Relaxed structures: P42/nmc ZrO2(100) on F-43m GaSb(110)

3 cells of ZrO2(100) on 2 of GaSb(110), with [011] along [001]; the film is strained by −1.9% and −4.1% in the plane and +1.9% along its normal. The learned potential PET-MAD placed the film on the substrate, for up to three pairs of terminations. DFT then relaxed up to 6 Å on each side of the interface, with the rest of the substrate held and the rest of the film rigid, and the same atoms of each slab alone.

The interface (22 Ga, 66 O, 22 Sb and 33 Zr atoms), relaxed in r2SCAN+rVV10:
143
Lattice="0 6.1097 0 -8.6404 0 0 0 0 57.6" pbc="T T F"
Sb -6.486 1.736 7.159
Sb -2.166 1.736 7.159
Ga -4.328 0.458 7.938
Ga -0.007 0.458 7.938
Ga -6.476 3.026 9.496
Ga -2.155 3.026 9.496
Sb -8.637 4.568 9.624
Sb -4.317 4.568 9.624
Sb -6.477 1.552 11.731
Sb -2.157 1.552 11.731
Ga -8.637 0.015 11.767
Ga -4.317 0.015 11.767
Ga -6.48 3.055 13.913
Ga -2.16 3.055 13.913
Sb -4.32 4.582 13.913
Sb 0 4.582 13.913
Ga -4.32 0 16.073
Ga 0 0 16.073
Sb -6.48 1.527 16.073
Sb -2.16 1.527 16.073
Ga -6.48 3.055 18.233
Ga -2.16 3.055 18.233
Sb -4.32 4.582 18.233
Sb 0 4.582 18.233
Ga -4.32 0 20.393
Ga 0 0 20.393
Sb -6.48 1.527 20.393
Sb -2.16 1.527 20.393
Ga -6.48 3.055 22.553
Ga -2.16 3.055 22.553
Sb -4.32 4.582 22.553
Sb 0 4.582 22.553
Ga -4.31 0.021 24.688
Ga -0.024 0.018 24.675
Sb -6.485 1.531 24.728
Sb -2.167 1.565 24.77
Sb -4.338 4.561 26.834
Sb 0 4.606 26.81
Ga -6.519 3.056 26.903
Ga -2.155 3.074 26.998
Ga -4.332 0.408 28.547
Ga -8.627 0.122 28.861
Sb -6.492 1.718 29.17
Sb -2.119 1.621 29.295
O -0.077 5.015 30.221
O -5.231 0.544 31.942
Zr -0.14 4.376 31.987
O -6.658 4.456 32.037
O -8.178 2.367 32.093
O -3.831 2.703 32.135
Zr -3.237 0.66 32.176
Zr -5.969 2.518 32.215
O -2.174 5.013 32.157
Zr -6.053 5.561 33.631
O -8.291 5.707 33.637
O -2.209 1.42 33.748
Zr -3.043 3.771 33.748
O -5.285 3.583 33.933
O -3.941 5.688 33.907
O -6.585 1.492 33.954
Zr -0.061 1.704 34.011
O -0.962 3.568 33.967
O -3.54 2.85 35.63
O -6.585 4.993 35.632
Zr -3.009 0.68 35.712
Zr -5.816 2.679 35.745
O -7.92 2.828 35.681
Zr -0.141 4.769 35.682
O -2.209 4.908 35.693
O -0.71 0.782 35.757
O -5.013 0.851 35.888
O -2.387 1.536 37.533
O -6.695 1.556 37.533
Zr -0.121 1.688 37.533
O -5.267 3.573 37.533
O -0.935 3.593 37.533
Zr -3.001 3.725 37.533
O -8.147 5.61 37.533
O -3.815 5.629 37.533
Zr -5.881 5.762 37.533
Zr -2.99 0.681 39.365
O -5.056 0.812 39.364
O -0.721 0.83 39.365
Zr -5.87 2.718 39.365
O -7.936 2.849 39.364
O -3.601 2.866 39.365
Zr -0.109 4.755 39.365
O -6.481 4.903 39.365
O -2.176 4.885 39.364
O -2.387 1.536 41.196
O -6.695 1.556 41.196
Zr -0.121 1.688 41.196
O -5.267 3.573 41.196
O -0.935 3.593 41.196
Zr -3.001 3.725 41.196
O -8.147 5.61 41.196
O -3.815 5.629 41.196
Zr -5.881 5.762 41.196
Zr -2.99 0.681 43.028
O -5.056 0.812 43.027
O -0.721 0.83 43.028
Zr -5.87 2.718 43.028
O -7.936 2.849 43.027
O -3.601 2.866 43.028
Zr -0.109 4.755 43.028
O -6.481 4.903 43.028
O -2.176 4.885 43.027
O -2.387 1.536 44.859
O -6.695 1.556 44.859
Zr -0.121 1.688 44.859
O -5.267 3.573 44.859
O -0.935 3.593 44.859
Zr -3.001 3.725 44.859
O -8.147 5.61 44.859
O -3.815 5.629 44.859
Zr -5.881 5.762 44.859
Zr -3.009 0.656 46.6
O -5.036 0.845 46.63
Zr -5.889 2.693 46.6
O -7.916 2.882 46.63
Zr -0.129 4.73 46.6
O -2.155 4.918 46.63
O -0.704 0.861 46.718
O -3.584 2.897 46.718
O -6.464 4.934 46.718
O -6.78 1.431 48.548
O -2.463 1.427 48.521
O -5.343 3.464 48.521
O -1.02 3.468 48.548
O -8.224 5.5 48.521
O -3.9 5.505 48.548
Zr -0.26 1.488 48.75
Zr -3.14 3.525 48.75
Zr -6.02 5.561 48.75
Zr -3.156 0.449 50.139
Zr -6.036 2.486 50.139
Zr -0.275 4.522 50.139
O -0.971 0.484 50.391
O -3.851 2.521 50.391
O -6.731 4.557 50.391
O -5.249 0.541 50.454
O -8.129 2.577 50.454
O -2.369 4.614 50.454

The strained slab of P42/nmc ZrO2(100) alone (66 O and 33 Zr atoms), relaxed in r2SCAN+rVV10:
99
Lattice="0 6.1097 0 -8.6404 0 0 0 0 32" pbc="T T F"
O -5.264 0.543 6.751
O -0.98 0.491 6.806
O -3.86 2.528 6.806
O -8.144 2.579 6.751
O -6.74 4.564 6.806
O -2.384 4.616 6.751
Zr -3.162 0.46 7.049
Zr -6.042 2.497 7.049
Zr -0.282 4.534 7.049
Zr -0.265 1.502 8.445
Zr -3.145 3.539 8.445
Zr -6.025 5.575 8.445
O -2.464 1.447 8.664
O -6.781 1.452 8.652
O -5.344 3.483 8.664
O -1.021 3.488 8.652
O -8.225 5.52 8.664
O -3.901 5.525 8.652
O -0.718 0.861 10.475
O -3.598 2.898 10.475
O -6.478 4.934 10.475
Zr -3.019 0.663 10.582
O -5.052 0.844 10.558
Zr -5.899 2.7 10.582
O -7.932 2.88 10.558
Zr -0.139 4.736 10.582
O -2.172 4.917 10.558
O -2.397 1.541 12.336
O -6.706 1.561 12.336
Zr -0.132 1.693 12.336
O -5.277 3.578 12.336
O -0.945 3.598 12.336
Zr -3.012 3.73 12.336
O -8.157 5.614 12.336
O -3.825 5.634 12.336
Zr -5.892 5.766 12.336
Zr -3 0.686 14.168
O -5.067 0.817 14.168
O -0.732 0.834 14.168
Zr -5.88 2.723 14.168
O -7.947 2.854 14.168
O -3.612 2.871 14.168
Zr -0.12 4.759 14.168
O -6.492 4.908 14.168
O -2.187 4.89 14.168
O -2.397 1.541 15.999
O -6.706 1.561 15.999
Zr -0.132 1.693 15.999
O -5.277 3.578 15.999
O -0.945 3.598 15.999
Zr -3.012 3.73 15.999
O -8.157 5.614 15.999
O -3.825 5.634 15.999
Zr -5.892 5.766 15.999
Zr -3 0.686 17.831
O -5.067 0.817 17.831
O -0.732 0.834 17.831
Zr -5.88 2.723 17.831
O -7.947 2.854 17.831
O -3.612 2.871 17.831
Zr -0.12 4.759 17.831
O -6.492 4.908 17.831
O -2.187 4.89 17.831
O -2.397 1.541 19.663
O -6.706 1.561 19.662
Zr -0.132 1.693 19.662
O -5.277 3.578 19.663
O -0.945 3.598 19.662
Zr -3.012 3.73 19.662
O -8.157 5.614 19.663
O -3.825 5.634 19.662
Zr -5.892 5.766 19.662
Zr -3.019 0.661 21.403
O -5.046 0.85 21.433
Zr -5.899 2.698 21.403
O -7.926 2.887 21.433
Zr -0.139 4.734 21.403
O -2.166 4.923 21.433
O -0.714 0.865 21.521
O -3.594 2.902 21.521
O -6.474 4.939 21.521
O -2.474 1.432 23.325
O -5.354 3.469 23.325
O -8.234 5.505 23.325
O -6.79 1.436 23.351
O -1.03 3.473 23.351
O -3.91 5.51 23.351
Zr -0.27 1.493 23.554
Zr -3.151 3.53 23.554
Zr -6.031 5.566 23.554
Zr -3.166 0.454 24.942
Zr -6.046 2.491 24.942
Zr -0.286 4.527 24.942
O -0.981 0.489 25.194
O -3.861 2.526 25.194
O -6.741 4.562 25.194
O -5.259 0.545 25.257
O -8.139 2.582 25.257
O -2.379 4.619 25.257
